Relaxed structures from a DFT study of an adlayer of Al(CH3) on Ru(10-15)

They can include metastable forms and reference structures, such as a clean host or a free molecule. Learned potentials proposed many of the starting structures, and made any amorphous part.

A slab (AlCH3Ru80), relaxed in rev-vdW-DF2 with the first 40 atoms held:
85
Lattice="12.5651 0 0 -1.1695 10.7792 0 0 0 25" pbc="T T F"
Ru 6.883 0.747 6
Ru 6.591 3.442 6
Ru 6.299 6.136 6
Ru 6.006 8.831 6
Ru 0.308 0.034 6.134
Ru 0.016 2.728 6.134
Ru -0.276 5.423 6.134
Ru -0.569 8.118 6.134
Ru 4.544 1.856 6.803
Ru 4.252 4.551 6.803
Ru 3.96 7.246 6.803
Ru 3.667 9.941 6.803
Ru 10.535 1.143 6.937
Ru 10.242 3.838 6.937
Ru 9.95 6.533 6.937
Ru 9.657 9.227 6.937
Ru 2.498 0.271 7.607
Ru 2.205 2.966 7.607
Ru 1.913 5.661 7.607
Ru 1.621 8.355 7.607
Ru 8.196 2.252 7.741
Ru 7.903 4.947 7.741
Ru 7.611 7.642 7.741
Ru 7.318 10.337 7.741
Ru 0.159 1.381 8.411
Ru -0.134 4.075 8.411
Ru -0.426 6.77 8.411
Ru -0.718 9.465 8.411
Ru 6.149 0.667 8.544
Ru 5.857 3.362 8.544
Ru 5.564 6.057 8.544
Ru 5.272 8.752 8.544
Ru 10.385 2.49 9.214
Ru 10.092 5.185 9.214
Ru 9.8 7.88 9.214
Ru 9.508 10.574 9.214
Ru 3.81 1.777 9.348
Ru 3.518 4.471 9.348
Ru 3.225 7.166 9.348
Ru 2.933 9.861 9.348
Ru 8.344 0.905 10.018
Ru 8.046 3.605 10.007
Ru 7.762 6.295 10.008
Ru 7.463 8.984 10.007
Ru 1.766 0.191 10.118
Ru 1.474 2.886 10.117
Ru 1.182 5.583 10.11
Ru 0.891 8.274 10.11
Ru 6.001 2.017 10.794
Ru 5.709 4.712 10.801
Ru 5.416 7.403 10.802
Ru 5.123 10.098 10.795
Ru 11.967 1.299 10.941
Ru 11.672 3.99 10.94
Ru 11.38 6.688 10.94
Ru 11.086 9.386 10.94
Ru 3.925 0.427 11.646
Ru 3.632 3.122 11.65
Ru 3.344 5.816 11.645
Ru 3.049 8.508 11.647
Ru 9.621 2.436 11.748
Ru 9.335 5.106 11.737
Ru 9.044 7.794 11.737
Ru 8.749 10.464 11.748
Ru 1.575 1.534 12.327
Ru 1.298 4.242 12.321
Ru 0.985 6.923 12.323
Ru 0.715 9.606 12.321
Ru 7.532 0.819 12.505
Ru 7.252 3.516 12.477
Ru 6.966 6.21 12.473
Ru 6.667 8.904 12.476
Ru 11.892 2.649 13.093
Ru 11.603 5.345 13.087
Ru 11.311 8.047 13.087
Ru 11.015 10.743 13.092
Ru 5.314 1.944 13.23
Ru 5.024 4.638 13.234
Ru 4.733 7.329 13.234
Ru 4.438 10.021 13.23
Al 9.865 1.068 13.987
C 9.37 1.003 15.899
H 8.918 0.027 16.132
H 8.634 1.789 16.123
H 10.249 1.147 16.545

A slab (AlCH3Ru80), relaxed in rev-vdW-DF2 with the first 40 atoms held:
85
Lattice="12.5651 0 0 -1.1695 10.7792 0 0 0 25" pbc="T T F"
Ru 6.883 0.747 6
Ru 6.591 3.442 6
Ru 6.299 6.136 6
Ru 6.006 8.831 6
Ru 0.308 0.034 6.134
Ru 0.016 2.728 6.134
Ru -0.276 5.423 6.134
Ru -0.569 8.118 6.134
Ru 4.544 1.856 6.803
Ru 4.252 4.551 6.803
Ru 3.96 7.246 6.803
Ru 3.667 9.941 6.803
Ru 10.535 1.143 6.937
Ru 10.242 3.838 6.937
Ru 9.95 6.533 6.937
Ru 9.657 9.227 6.937
Ru 2.498 0.271 7.607
Ru 2.205 2.966 7.607
Ru 1.913 5.661 7.607
Ru 1.621 8.355 7.607
Ru 8.196 2.252 7.741
Ru 7.903 4.947 7.741
Ru 7.611 7.642 7.741
Ru 7.318 10.337 7.741
Ru 0.159 1.381 8.411
Ru -0.134 4.075 8.411
Ru -0.426 6.77 8.411
Ru -0.718 9.465 8.411
Ru 6.149 0.667 8.544
Ru 5.857 3.362 8.544
Ru 5.564 6.057 8.544
Ru 5.272 8.752 8.544
Ru 10.385 2.49 9.214
Ru 10.092 5.185 9.214
Ru 9.8 7.88 9.214
Ru 9.508 10.574 9.214
Ru 3.81 1.777 9.348
Ru 3.518 4.471 9.348
Ru 3.225 7.166 9.348
Ru 2.933 9.861 9.348
Ru 8.347 0.907 10.008
Ru 8.042 3.592 10
Ru 7.752 6.292 10.014
Ru 7.451 9.002 9.998
Ru 1.766 0.189 10.114
Ru 1.479 2.882 10.107
Ru 1.181 5.582 10.122
Ru 0.891 8.275 10.119
Ru 6.003 2.012 10.804
Ru 5.712 4.711 10.796
Ru 5.418 7.404 10.8
Ru 5.123 10.104 10.802
Ru 11.966 1.302 10.938
Ru 11.678 3.99 10.938
Ru 11.103 9.37 10.949
Ru 11.386 6.699 10.955
Ru 3.926 0.426 11.646
Ru 3.341 5.819 11.643
Ru 9.627 2.404 11.739
Ru 3.636 3.119 11.654
Ru 9.349 5.07 11.722
Ru 9.043 7.847 11.68
Ru 3.051 8.51 11.655
Ru 8.749 10.493 11.73
Ru 1.577 1.537 12.321
Ru 1.31 4.214 12.318
Ru 0.987 6.922 12.341
Ru 0.707 9.618 12.331
Ru 7.558 0.821 12.474
Ru 7.252 3.508 12.476
Ru 6.966 6.215 12.537
Ru 6.669 8.909 12.475
Ru 11.9 2.648 13.089
Ru 11.61 5.325 13.086
Ru 11.014 10.761 13.088
Ru 5.317 1.938 13.236
Ru 5.026 4.63 13.232
Ru 4.731 7.338 13.235
Ru 11.283 8.043 13.161
Ru 4.438 10.03 13.234
Al 9.265 6.511 13.829
H 11.123 8.32 15.196
C 10.202 7.664 15.274
H 9.408 8.342 15.621
H 10.474 6.95 16.066

A slab (Al4C4H12Ru80), relaxed in rev-vdW-DF2 with the first 40 atoms held:
100
Lattice="12.5651 0 0 -1.1695 10.7792 0 0 0 25" pbc="T T F"
Ru 6.883 0.747 6
Ru 6.591 3.442 6
Ru 6.299 6.136 6
Ru 6.006 8.831 6
Ru 0.308 0.034 6.134
Ru 0.016 2.728 6.134
Ru -0.276 5.423 6.134
Ru -0.569 8.118 6.134
Ru 4.544 1.856 6.803
Ru 4.252 4.551 6.803
Ru 3.96 7.246 6.803
Ru 3.667 9.941 6.803
Ru 10.535 1.143 6.937
Ru 10.242 3.838 6.937
Ru 9.95 6.533 6.937
Ru 9.657 9.227 6.937
Ru 2.498 0.271 7.607
Ru 2.205 2.966 7.607
Ru 1.913 5.661 7.607
Ru 1.621 8.355 7.607
Ru 8.196 2.252 7.741
Ru 7.903 4.947 7.741
Ru 7.611 7.642 7.741
Ru 7.318 10.337 7.741
Ru 0.159 1.381 8.411
Ru -0.134 4.075 8.411
Ru -0.426 6.77 8.411
Ru -0.718 9.465 8.411
Ru 6.149 0.667 8.544
Ru 5.857 3.362 8.544
Ru 5.564 6.057 8.544
Ru 5.272 8.752 8.544
Ru 10.385 2.49 9.214
Ru 10.092 5.185 9.214
Ru 9.8 7.88 9.214
Ru 9.508 10.574 9.214
Ru 3.81 1.777 9.348
Ru 3.518 4.471 9.348
Ru 3.225 7.166 9.348
Ru 2.933 9.861 9.348
Ru 8.336 0.908 10.012
Ru 8.032 3.598 9.999
Ru 7.753 6.291 10.013
Ru 7.456 8.989 10.03
Ru 1.759 0.194 10.111
Ru 1.476 2.884 10.116
Ru 1.182 5.577 10.105
Ru 0.878 8.277 10.125
Ru 6.001 2.011 10.803
Ru 5.709 4.713 10.805
Ru 5.417 7.401 10.804
Ru 5.122 10.105 10.802
Ru 11.675 3.993 10.937
Ru 11.373 6.695 10.948
Ru 11.965 1.294 10.95
Ru 11.076 9.376 10.955
Ru 3.917 0.429 11.643
Ru 3.639 3.118 11.642
Ru 3.337 5.816 11.64
Ru 3.049 8.512 11.62
Ru 9.623 2.438 11.72
Ru 9.334 5.071 11.725
Ru 9.019 7.784 11.771
Ru 8.726 10.505 11.769
Ru 1.577 1.538 12.334
Ru 1.333 4.233 12.318
Ru 0.986 6.892 12.351
Ru 0.683 9.643 12.361
Ru 7.543 0.836 12.511
Ru 7.243 3.514 12.487
Ru 6.96 6.194 12.51
Ru 6.632 8.902 12.524
Ru 11.931 2.671 13.087
Ru 11.637 5.338 13.087
Ru 11.308 8.033 13.141
Ru 11.009 10.748 13.127
Ru 5.303 1.937 13.235
Ru 5.008 4.637 13.234
Ru 4.712 7.319 13.243
Ru 4.415 10.033 13.242
Al 9.893 1.303 14.008
Al 9.371 6.253 14.011
Al 9.07 9.163 14.028
Al 2.245 8.422 14.112
C 8.127 9.079 15.782
C 9.434 1.662 15.9
C 8.837 5.795 15.862
H 7.56 8.143 15.871
H 7.418 9.911 15.883
H 9.114 4.744 16.032
H 7.751 5.887 16.012
H 8.363 1.513 16.102
H 9.679 2.715 16.104
C 2.224 8.401 16.086
H 1.185 8.288 16.431
H 2.819 7.564 16.48
H 2.631 9.339 16.494
H 10.019 1.034 16.587
H 9.354 6.419 16.605
H 8.849 9.13 16.614

A slab (Al4C4H12Ru80), relaxed in rev-vdW-DF2 with the first 40 atoms held:
100
Lattice="12.5651 0 0 -1.1695 10.7792 0 0 0 25" pbc="T T F"
Ru 6.883 0.747 6
Ru 6.591 3.442 6
Ru 6.299 6.136 6
Ru 6.006 8.831 6
Ru 0.308 0.034 6.134
Ru 0.016 2.728 6.134
Ru -0.276 5.423 6.134
Ru -0.569 8.118 6.134
Ru 4.544 1.856 6.803
Ru 4.252 4.551 6.803
Ru 3.96 7.246 6.803
Ru 3.667 9.941 6.803
Ru 10.535 1.143 6.937
Ru 10.242 3.838 6.937
Ru 9.95 6.533 6.937
Ru 9.657 9.227 6.937
Ru 2.498 0.271 7.607
Ru 2.205 2.966 7.607
Ru 1.913 5.661 7.607
Ru 1.621 8.355 7.607
Ru 8.196 2.252 7.741
Ru 7.903 4.947 7.741
Ru 7.611 7.642 7.741
Ru 7.318 10.337 7.741
Ru 0.159 1.381 8.411
Ru -0.134 4.075 8.411
Ru -0.426 6.77 8.411
Ru -0.718 9.465 8.411
Ru 6.149 0.667 8.544
Ru 5.857 3.362 8.544
Ru 5.564 6.057 8.544
Ru 5.272 8.752 8.544
Ru 10.385 2.49 9.214
Ru 10.092 5.185 9.214
Ru 9.8 7.88 9.214
Ru 9.508 10.574 9.214
Ru 3.81 1.777 9.348
Ru 3.518 4.471 9.348
Ru 3.225 7.166 9.348
Ru 2.933 9.861 9.348
Ru 8.333 0.9 10.015
Ru 8.046 3.599 10.021
Ru 7.748 6.298 10.022
Ru 7.451 8.987 9.995
Ru 1.767 0.195 10.116
Ru 1.468 2.882 10.111
Ru 1.17 5.578 10.125
Ru 0.889 8.279 10.104
Ru 6.003 2.017 10.8
Ru 5.708 4.708 10.803
Ru 5.414 7.407 10.807
Ru 5.125 10.098 10.805
Ru 11.377 6.679 10.946
Ru 11.09 9.383 10.938
Ru 11.964 1.302 10.951
Ru 11.658 3.995 10.958
Ru 3.931 0.429 11.64
Ru 3.621 3.118 11.646
Ru 3.345 5.818 11.617
Ru 3.046 8.508 11.643
Ru 9.036 7.832 11.724
Ru 8.752 10.458 11.72
Ru 9.605 2.393 11.768
Ru 9.309 5.11 11.772
Ru 1.579 1.532 12.335
Ru 0.746 9.625 12.317
Ru 1.273 4.199 12.361
Ru 0.98 6.956 12.352
Ru 7.524 0.811 12.516
Ru 7.24 3.506 12.508
Ru 6.936 6.213 12.53
Ru 6.679 8.912 12.482
Ru 11.887 2.639 13.13
Ru 11.599 5.358 13.139
Ru 11.342 8.061 13.086
Ru 11.055 10.731 13.088
Ru 5.297 1.942 13.232
Ru 5.002 4.628 13.241
Ru 4.715 7.341 13.247
Ru 4.425 10.014 13.235
Al 9.94 0.847 14.005
Al 9.663 3.774 14.033
Al 9.312 6.681 14.004
Al 2.542 5.739 14.108
C 8.729 3.678 15.791
C 9.407 0.384 15.855
H 8.164 2.742 15.878
H 8.021 4.51 15.899
C 8.847 7.041 15.896
H 8.324 0.493 16.011
H 8.495 10.105 16.013
C 2.519 5.747 16.082
H 7.773 6.901 16.092
H 9.101 8.092 16.103
H 1.49 5.565 16.429
H 3.173 4.961 16.491
H 2.857 6.718 16.476
H 9.94 0.99 16.602
H 9.456 3.727 16.618
H 9.423 6.407 16.584

A slab (Al4C4H12Ru80), relaxed in rev-vdW-DF2 with the first 40 atoms held:
100
Lattice="12.5651 0 0 -1.1695 10.7792 0 0 0 25" pbc="T T F"
Ru 6.883 0.747 6
Ru 6.591 3.442 6
Ru 6.299 6.136 6
Ru 6.006 8.831 6
Ru 0.308 0.034 6.134
Ru 0.016 2.728 6.134
Ru -0.276 5.423 6.134
Ru -0.569 8.118 6.134
Ru 4.544 1.856 6.803
Ru 4.252 4.551 6.803
Ru 3.96 7.246 6.803
Ru 3.667 9.941 6.803
Ru 10.535 1.143 6.937
Ru 10.242 3.838 6.937
Ru 9.95 6.533 6.937
Ru 9.657 9.227 6.937
Ru 2.498 0.271 7.607
Ru 2.205 2.966 7.607
Ru 1.913 5.661 7.607
Ru 1.621 8.355 7.607
Ru 8.196 2.252 7.741
Ru 7.903 4.947 7.741
Ru 7.611 7.642 7.741
Ru 7.318 10.337 7.741
Ru 0.159 1.381 8.411
Ru -0.134 4.075 8.411
Ru -0.426 6.77 8.411
Ru -0.718 9.465 8.411
Ru 6.149 0.667 8.544
Ru 5.857 3.362 8.544
Ru 5.564 6.057 8.544
Ru 5.272 8.752 8.544
Ru 10.385 2.49 9.214
Ru 10.092 5.185 9.214
Ru 9.8 7.88 9.214
Ru 9.508 10.574 9.214
Ru 3.81 1.777 9.348
Ru 3.518 4.471 9.348
Ru 3.225 7.166 9.348
Ru 2.933 9.861 9.348
Ru 8.338 0.901 10.013
Ru 8.041 3.6 10.031
Ru 7.752 6.298 10.012
Ru 7.447 8.988 9.999
Ru 1.767 0.188 10.105
Ru 1.462 2.887 10.125
Ru 1.174 5.584 10.111
Ru 0.892 8.273 10.116
Ru 6.001 2.011 10.804
Ru 5.707 4.715 10.802
Ru 5.416 7.401 10.803
Ru 5.125 10.102 10.805
Ru 11.957 1.306 10.948
Ru 11.091 9.383 10.938
Ru 11.661 3.987 10.955
Ru 11.38 6.684 10.95
Ru 3.922 0.426 11.64
Ru 3.634 3.123 11.62
Ru 3.332 5.818 11.643
Ru 3.055 8.508 11.642
Ru 9.038 7.828 11.72
Ru 8.749 10.46 11.725
Ru 9.604 2.394 11.772
Ru 9.311 5.115 11.769
Ru 0.993 6.927 12.334
Ru 0.748 9.622 12.318
Ru 1.572 1.503 12.351
Ru 1.268 4.253 12.361
Ru 7.545 0.804 12.51
Ru 7.217 3.513 12.524
Ru 6.958 6.225 12.511
Ru 6.659 8.904 12.487
Ru 11.893 2.643 13.141
Ru 11.594 5.358 13.127
Ru 11.346 8.06 13.087
Ru 11.053 10.728 13.087
Ru 5.296 1.93 13.243
Ru 4.999 4.644 13.242
Ru 4.718 7.327 13.235
Ru 4.424 10.027 13.234
Al 9.956 0.863 14.011
Al 9.654 3.774 14.029
Al 9.308 6.693 14.008
Al 2.831 3.032 14.113
C 8.715 3.685 15.784
C 9.446 0.409 15.87
H 8.157 2.744 15.877
H 7.998 4.511 15.883
C 8.828 7.044 15.897
H 8.359 0.471 16.026
H 8.585 10.147 16.049
C 2.803 3.025 16.087
H 7.759 6.87 16.091
H 9.045 8.104 16.1
H 1.82 2.668 16.429
H 3.582 2.369 16.503
H 2.962 4.043 16.476
H 9.95 1.054 16.603
H 9.438 3.747 16.614
H 9.422 6.433 16.59

A slab (Al4C4H12Ru80), relaxed in rev-vdW-DF2 with the first 40 atoms held:
100
Lattice="12.5651 0 0 -1.1695 10.7792 0 0 0 25" pbc="T T F"
Ru 6.883 0.747 6
Ru 6.591 3.442 6
Ru 6.299 6.136 6
Ru 6.006 8.831 6
Ru 0.308 0.034 6.134
Ru 0.016 2.728 6.134
Ru -0.276 5.423 6.134
Ru -0.569 8.118 6.134
Ru 4.544 1.856 6.803
Ru 4.252 4.551 6.803
Ru 3.96 7.246 6.803
Ru 3.667 9.941 6.803
Ru 10.535 1.143 6.937
Ru 10.242 3.838 6.937
Ru 9.95 6.533 6.937
Ru 9.657 9.227 6.937
Ru 2.498 0.271 7.607
Ru 2.205 2.966 7.607
Ru 1.913 5.661 7.607
Ru 1.621 8.355 7.607
Ru 8.196 2.252 7.741
Ru 7.903 4.947 7.741
Ru 7.611 7.642 7.741
Ru 7.318 10.337 7.741
Ru 0.159 1.381 8.411
Ru -0.134 4.075 8.411
Ru -0.426 6.77 8.411
Ru -0.718 9.465 8.411
Ru 6.149 0.667 8.544
Ru 5.857 3.362 8.544
Ru 5.564 6.057 8.544
Ru 5.272 8.752 8.544
Ru 10.385 2.49 9.214
Ru 10.092 5.185 9.214
Ru 9.8 7.88 9.214
Ru 9.508 10.574 9.214
Ru 3.81 1.777 9.348
Ru 3.518 4.471 9.348
Ru 3.225 7.166 9.348
Ru 2.933 9.861 9.348
Ru 8.337 0.9 10.012
Ru 8.041 3.599 10.024
Ru 7.752 6.299 10.012
Ru 7.447 8.987 10.004
Ru 1.764 0.2 10.103
Ru 1.469 2.888 10.125
Ru 1.175 5.571 10.112
Ru 0.885 8.273 10.116
Ru 6.003 2.013 10.8
Ru 5.71 4.714 10.798
Ru 5.414 7.399 10.807
Ru 5.121 10.104 10.808
Ru 11.965 1.301 10.95
Ru 11.375 6.688 10.947
Ru 11.088 9.379 10.935
Ru 11.664 3.992 10.96
Ru 3.922 0.43 11.638
Ru 3.631 3.122 11.645
Ru 3.332 5.813 11.646
Ru 3.058 8.508 11.615
Ru 9.035 7.826 11.726
Ru 8.749 10.462 11.725
Ru 9.608 2.392 11.764
Ru 9.311 5.112 11.768
Ru 1.578 1.528 12.335
Ru 1.28 4.229 12.346
Ru 0.985 6.906 12.348
Ru 0.733 9.645 12.334
Ru 7.545 0.819 12.509
Ru 7.22 3.513 12.514
Ru 6.964 6.209 12.511
Ru 6.654 8.903 12.498
Ru 11.889 2.64 13.129
Ru 11.593 5.357 13.127
Ru 11.347 8.059 13.098
Ru 11.051 10.731 13.087
Ru 5.299 1.929 13.232
Ru 5.003 4.644 13.229
Ru 4.717 7.322 13.247
Ru 4.418 10.027 13.248
Al 9.943 0.851 14.012
Al 9.648 3.771 14.027
Al 9.317 6.693 14.01
Al 2.282 8.407 14.119
C 8.723 3.68 15.789
C 9.429 0.397 15.87
H 8.157 2.744 15.883
H 8.015 4.513 15.896
C 8.849 7.044 15.902
H 8.345 0.487 16.03
H 8.54 10.126 16.038
H 7.777 6.892 16.098
H 9.091 8.098 16.11
C 2.165 8.389 16.09
H 2.101 7.349 16.446
H 1.252 8.921 16.4
H 9.953 1.022 16.608
H 9.453 3.732 16.613
H 9.432 6.416 16.591
H 3.033 8.869 16.565

A slab (Al6C6H18Ru80), relaxed in rev-vdW-DF2 with the first 40 atoms held:
110
Lattice="12.5651 0 0 -1.1695 10.7792 0 0 0 25" pbc="T T F"
Ru 6.883 0.747 6
Ru 6.591 3.442 6
Ru 6.299 6.136 6
Ru 6.006 8.831 6
Ru 0.308 0.034 6.134
Ru 0.016 2.728 6.134
Ru -0.276 5.423 6.134
Ru -0.569 8.118 6.134
Ru 4.544 1.856 6.803
Ru 4.252 4.551 6.803
Ru 3.96 7.246 6.803
Ru 3.667 9.941 6.803
Ru 10.535 1.143 6.937
Ru 10.242 3.838 6.937
Ru 9.95 6.533 6.937
Ru 9.657 9.227 6.937
Ru 2.498 0.271 7.607
Ru 2.205 2.966 7.607
Ru 1.913 5.661 7.607
Ru 1.621 8.355 7.607
Ru 8.196 2.252 7.741
Ru 7.903 4.947 7.741
Ru 7.611 7.642 7.741
Ru 7.318 10.337 7.741
Ru 0.159 1.381 8.411
Ru -0.134 4.075 8.411
Ru -0.426 6.77 8.411
Ru -0.718 9.465 8.411
Ru 6.149 0.667 8.544
Ru 5.857 3.362 8.544
Ru 5.564 6.057 8.544
Ru 5.272 8.752 8.544
Ru 10.385 2.49 9.214
Ru 10.092 5.185 9.214
Ru 9.8 7.88 9.214
Ru 9.508 10.574 9.214
Ru 3.81 1.777 9.348
Ru 3.518 4.471 9.348
Ru 3.225 7.166 9.348
Ru 2.933 9.861 9.348
Ru 8.339 0.91 10.007
Ru 8.031 3.599 10.004
Ru 7.75 6.288 10.023
Ru 7.455 8.987 10.029
Ru 1.759 0.188 10.101
Ru 1.469 2.881 10.113
Ru 1.173 5.583 10.116
Ru 0.877 8.28 10.123
Ru 6.003 2.012 10.803
Ru 5.699 4.713 10.811
Ru 5.41 7.399 10.807
Ru 5.126 10.106 10.802
Ru 11.952 1.3 10.939
Ru 11.675 3.997 10.942
Ru 11.069 9.37 10.947
Ru 11.38 6.69 10.957
Ru 3.643 3.106 11.604
Ru 3.339 5.817 11.599
Ru 3.053 8.526 11.605
Ru 3.913 0.424 11.65
Ru 9.621 2.436 11.732
Ru 9.329 5.074 11.734
Ru 9.015 7.782 11.777
Ru 8.722 10.503 11.773
Ru 1.554 1.508 12.335
Ru 1.335 4.224 12.378
Ru 1.001 6.931 12.401
Ru 0.663 9.649 12.352
Ru 7.573 0.835 12.501
Ru 7.244 3.514 12.499
Ru 6.942 6.198 12.525
Ru 6.639 8.898 12.522
Ru 11.919 2.661 13.095
Ru 11.626 5.34 13.102
Ru 11.293 8.037 13.144
Ru 10.995 10.745 13.119
Ru 5.32 1.93 13.239
Ru 4.44 10.044 13.236
Ru 4.952 4.625 13.271
Ru 4.665 7.314 13.261
Al 9.891 1.31 14.026
Al 9.369 6.242 14.023
Al 9.058 9.158 14.04
Al 2.914 2.858 14.136
Al 2.268 8.59 14.11
Al 2.557 5.725 14.209
C 8.113 9.081 15.793
C 9.441 1.666 15.922
C 8.788 5.787 15.861
H 7.538 8.15 15.88
H 7.411 9.919 15.894
C 2.781 2.301 16.031
H 9.038 4.729 16.028
H 7.701 5.901 15.991
C 2.418 9.227 15.983
H 3.011 10.155 16.023
H 3.039 1.237 16.123
H 8.368 1.532 16.124
H 9.703 2.715 16.129
C 2.193 5.723 16.171
H 1.74 2.428 16.37
H 1.518 6.552 16.429
H 1.417 9.444 16.39
H 1.695 4.784 16.456
H 10.018 1.027 16.605
H 9.304 6.394 16.619
H 2.915 8.482 16.619
H 8.835 9.126 16.624
H 3.444 2.886 16.684
H 3.114 5.822 16.766

A slab (Al6C6H18Ru80), relaxed in rev-vdW-DF2 with the first 40 atoms held:
110
Lattice="12.5651 0 0 -1.1695 10.7792 0 0 0 25" pbc="T T F"
Ru 6.883 0.747 6
Ru 6.591 3.442 6
Ru 6.299 6.136 6
Ru 6.006 8.831 6
Ru 0.308 0.034 6.134
Ru 0.016 2.728 6.134
Ru -0.276 5.423 6.134
Ru -0.569 8.118 6.134
Ru 4.544 1.856 6.803
Ru 4.252 4.551 6.803
Ru 3.96 7.246 6.803
Ru 3.667 9.941 6.803
Ru 10.535 1.143 6.937
Ru 10.242 3.838 6.937
Ru 9.95 6.533 6.937
Ru 9.657 9.227 6.937
Ru 2.498 0.271 7.607
Ru 2.205 2.966 7.607
Ru 1.913 5.661 7.607
Ru 1.621 8.355 7.607
Ru 8.196 2.252 7.741
Ru 7.903 4.947 7.741
Ru 7.611 7.642 7.741
Ru 7.318 10.337 7.741
Ru 0.159 1.381 8.411
Ru -0.134 4.075 8.411
Ru -0.426 6.77 8.411
Ru -0.718 9.465 8.411
Ru 6.149 0.667 8.544
Ru 5.857 3.362 8.544
Ru 5.564 6.057 8.544
Ru 5.272 8.752 8.544
Ru 10.385 2.49 9.214
Ru 10.092 5.185 9.214
Ru 9.8 7.88 9.214
Ru 9.508 10.574 9.214
Ru 3.81 1.777 9.348
Ru 3.518 4.471 9.348
Ru 3.225 7.166 9.348
Ru 2.933 9.861 9.348
Ru 8.336 0.912 10.013
Ru 8.03 3.598 10.005
Ru 7.751 6.292 10.02
Ru 7.455 8.988 10.028
Ru 1.762 0.183 10.105
Ru 1.472 2.881 10.117
Ru 1.175 5.58 10.124
Ru 0.874 8.279 10.126
Ru 5.997 2.009 10.809
Ru 5.702 4.714 10.809
Ru 5.406 7.401 10.804
Ru 5.124 10.107 10.799
Ru 11.946 1.3 10.935
Ru 11.672 3.994 10.945
Ru 11.068 9.37 10.948
Ru 11.381 6.688 10.957
Ru 3.67 3.111 11.574
Ru 3.341 5.818 11.599
Ru 3.043 8.525 11.608
Ru 3.913 0.437 11.653
Ru 9.62 2.438 11.735
Ru 9.332 5.076 11.73
Ru 9.011 7.783 11.776
Ru 8.716 10.501 11.776
Ru 1.542 1.493 12.339
Ru 1.332 4.222 12.398
Ru 1.002 6.924 12.408
Ru 0.66 9.642 12.354
Ru 7.551 0.835 12.509
Ru 7.242 3.514 12.499
Ru 6.943 6.204 12.521
Ru 6.635 8.901 12.522
Ru 11.912 2.654 13.1
Ru 11.621 5.342 13.102
Ru 11.289 8.034 13.144
Ru 10.986 10.744 13.119
Ru 4.432 10.023 13.235
Ru 5.322 1.938 13.31
Ru 4.978 4.66 13.253
Ru 4.66 7.326 13.267
Al 9.882 1.304 14.025
Al 2.936 2.829 13.999
Al 9.365 6.237 14.023
Al 9.052 9.154 14.042
Al 2.272 8.571 14.134
Al 2.583 5.704 14.212
H 5.089 1.568 15.34
C 4.074 2.047 15.491
C 8.739 5.774 15.846
C 8.118 9.076 15.801
H 3.483 1.236 15.944
C 9.424 1.665 15.92
H 7.53 8.153 15.885
H 7.429 9.924 15.912
H 8.947 4.704 15.996
H 7.655 5.926 15.959
C 1.983 9.104 16.024
H 1.33 9.99 16.039
H 8.35 1.534 16.121
H 9.688 2.714 16.125
H 4.249 2.849 16.223
C 2.356 5.566 16.194
H 1.317 5.831 16.448
H 9.998 1.027 16.607
H 2.538 4.546 16.566
H 9.264 6.349 16.623
H 1.468 8.293 16.561
H 8.846 9.104 16.628
H 2.919 9.334 16.554
H 3.034 6.246 16.731

A slab (Al6C6H18Ru80), relaxed in rev-vdW-DF2 with the first 40 atoms held:
110
Lattice="12.5651 0 0 -1.1695 10.7792 0 0 0 25" pbc="T T F"
Ru 6.883 0.747 6
Ru 6.591 3.442 6
Ru 6.299 6.136 6
Ru 6.006 8.831 6
Ru 0.308 0.034 6.134
Ru 0.016 2.728 6.134
Ru -0.276 5.423 6.134
Ru -0.569 8.118 6.134
Ru 4.544 1.856 6.803
Ru 4.252 4.551 6.803
Ru 3.96 7.246 6.803
Ru 3.667 9.941 6.803
Ru 10.535 1.143 6.937
Ru 10.242 3.838 6.937
Ru 9.95 6.533 6.937
Ru 9.657 9.227 6.937
Ru 2.498 0.271 7.607
Ru 2.205 2.966 7.607
Ru 1.913 5.661 7.607
Ru 1.621 8.355 7.607
Ru 8.196 2.252 7.741
Ru 7.903 4.947 7.741
Ru 7.611 7.642 7.741
Ru 7.318 10.337 7.741
Ru 0.159 1.381 8.411
Ru -0.134 4.075 8.411
Ru -0.426 6.77 8.411
Ru -0.718 9.465 8.411
Ru 6.149 0.667 8.544
Ru 5.857 3.362 8.544
Ru 5.564 6.057 8.544
Ru 5.272 8.752 8.544
Ru 10.385 2.49 9.214
Ru 10.092 5.185 9.214
Ru 9.8 7.88 9.214
Ru 9.508 10.574 9.214
Ru 3.81 1.777 9.348
Ru 3.518 4.471 9.348
Ru 3.225 7.166 9.348
Ru 2.933 9.861 9.348
Ru 8.339 0.91 10.007
Ru 8.031 3.599 10.004
Ru 7.749 6.289 10.022
Ru 7.454 8.987 10.029
Ru 1.759 0.187 10.101
Ru 1.47 2.881 10.114
Ru 1.173 5.583 10.116
Ru 0.875 8.28 10.122
Ru 6.004 2.011 10.807
Ru 5.7 4.714 10.812
Ru 5.408 7.4 10.807
Ru 5.126 10.105 10.799
Ru 11.952 1.3 10.939
Ru 11.675 3.996 10.943
Ru 11.069 9.37 10.947
Ru 11.38 6.689 10.957
Ru 3.913 0.426 11.65
Ru 3.649 3.107 11.602
Ru 3.339 5.817 11.599
Ru 3.047 8.525 11.607
Ru 9.622 2.437 11.733
Ru 9.331 5.075 11.732
Ru 9.012 7.782 11.776
Ru 8.721 10.503 11.773
Ru 1.554 1.506 12.337
Ru 1.334 4.224 12.383
Ru 1 6.931 12.397
Ru 0.663 9.647 12.351
Ru 7.573 0.832 12.501
Ru 7.245 3.515 12.498
Ru 6.941 6.202 12.525
Ru 6.637 8.9 12.523
Ru 11.92 2.659 13.097
Ru 11.626 5.341 13.102
Ru 11.292 8.035 13.143
Ru 10.994 10.745 13.119
Ru 5.325 1.928 13.241
Ru 4.435 10.041 13.234
Ru 4.958 4.631 13.265
Ru 4.657 7.319 13.267
Al 9.891 1.31 14.027
Al 9.367 6.241 14.023
Al 9.057 9.157 14.04
Al 2.903 2.862 14.113
Al 2.278 8.594 14.132
Al 2.556 5.729 14.209
C 8.112 9.079 15.793
C 9.439 1.666 15.922
C 8.762 5.78 15.851
H 7.531 8.152 15.876
H 7.416 9.922 15.897
H 3.945 1.506 16.045
C 3.158 2.276 15.991
H 8.994 4.715 16.011
H 7.677 5.909 15.971
C 2.056 9.122 16.028
H 8.365 1.537 16.123
H 9.706 2.713 16.132
H 2.097 10.216 16.116
C 2.191 5.652 16.17
H 2.225 1.838 16.38
H 1.7 4.701 16.424
H 1.065 8.79 16.376
H 1.51 6.468 16.452
H 10.011 1.023 16.606
H 3.462 3.115 16.632
H 9.281 6.372 16.62
H 8.835 9.116 16.624
H 2.83 8.684 16.675
H 3.11 5.743 16.769
